Relaxed crystal structures

Bi10Se3 (R-3m), relaxed in r2SCAN+rVV10:
{"group": "R-3m", "cell": {"a": 4.392, "c": 76.939}, "sites": [["Bi", "6c", 0, 0, 0.073], ["Bi", "6c", 0, 0, 0.15], ["Bi", "6c", 0, 0, 0.2387], ["Bi", "6c", 0, 0, 0.3103], ["Bi", "6c", 0, 0, 0.4616], ["Se", "3a", 0, 0, 0], ["Se", "6c", 0, 0, 0.3752]]}

Bi2SnSe4 (R-3m), relaxed in r2SCANh:
{"group": "R-3m", "cell": {"a": 4.178, "c": 40.77}, "sites": [["Bi", "6c", 0, 0, 0.4245], ["Sn", "3a", 0, 0, 0], ["Se", "6c", 0, 0, 0.1284], ["Se", "6c", 0, 0, 0.2901]]}

Bi8Se3 (R-3m), relaxed in r2SCAN+rVV10:
{"group": "R-3m", "cell": {"a": 4.369, "c": 64.822}, "sites": [["Bi", "6c", 0, 0, 0.0874], ["Bi", "6c", 0, 0, 0.1796], ["Bi", "6c", 0, 0, 0.3609], ["Bi", "6c", 0, 0, 0.4468], ["Se", "3a", 0, 0, 0], ["Se", "6c", 0, 0, 0.2832]]}

AcBiSe (I4/mmm), relaxed in r2SCAN+rVV10:
{"group": "I4/mmm", "cell": {"a": 4.438, "c": 19.293}, "sites": [["Bi", "4c", 0, 0.5, 0], ["Ac", "4e", 0, 0, 0.1511], ["Se", "4e", 0, 0, 0.3141]]}

In2BiSe (I41/amd), relaxed in r2SCAN+rVV10:
{"group": "I4_1/amd", "origin": 2, "cell": {"a": 6.048, "c": 11.988}, "sites": [["In", "8e", 0, 0.25, 0.1373], ["Bi", "4a", 0, 0.75, 0.125], ["Se", "4b", 0, 0.25, 0.375]]}

In2BiSe (P-3m1), relaxed in r2SCAN+rVV10:
{"group": "P-3m1", "cell": {"a": 4.782, "c": 13.626}, "sites": [["In", "2c", 0, 0, 0.1033], ["Bi", "2d", "1/3", "2/3", 0.1743], ["In", "2d", "1/3", "2/3", 0.3859], ["Se", "2d", "1/3", "2/3", 0.5868]]}

In2AsSe (P-3m1), no spin, relaxed in r2SCAN+rVV10:
{"group": "P-3m1", "cell": {"a": 4.188, "c": 15.333}, "sites": [["In", "2c", 0, 0, 0.0912], ["As", "2d", "1/3", "2/3", 0.1577], ["In", "2d", "1/3", "2/3", 0.3254], ["Se", "2d", "1/3", "2/3", 0.6]]}

AcBiSe (P4/nmm), relaxed in r2SCAN+rVV10:
{"group": "P4/nmm", "origin": 2, "cell": {"a": 4.442, "c": 9.636}, "sites": [["Bi", "2a", 0.75, 0.25, 0], ["Ac", "2c", 0.25, 0.25, 0.302], ["Se", "2c", 0.25, 0.25, 0.6289]]}
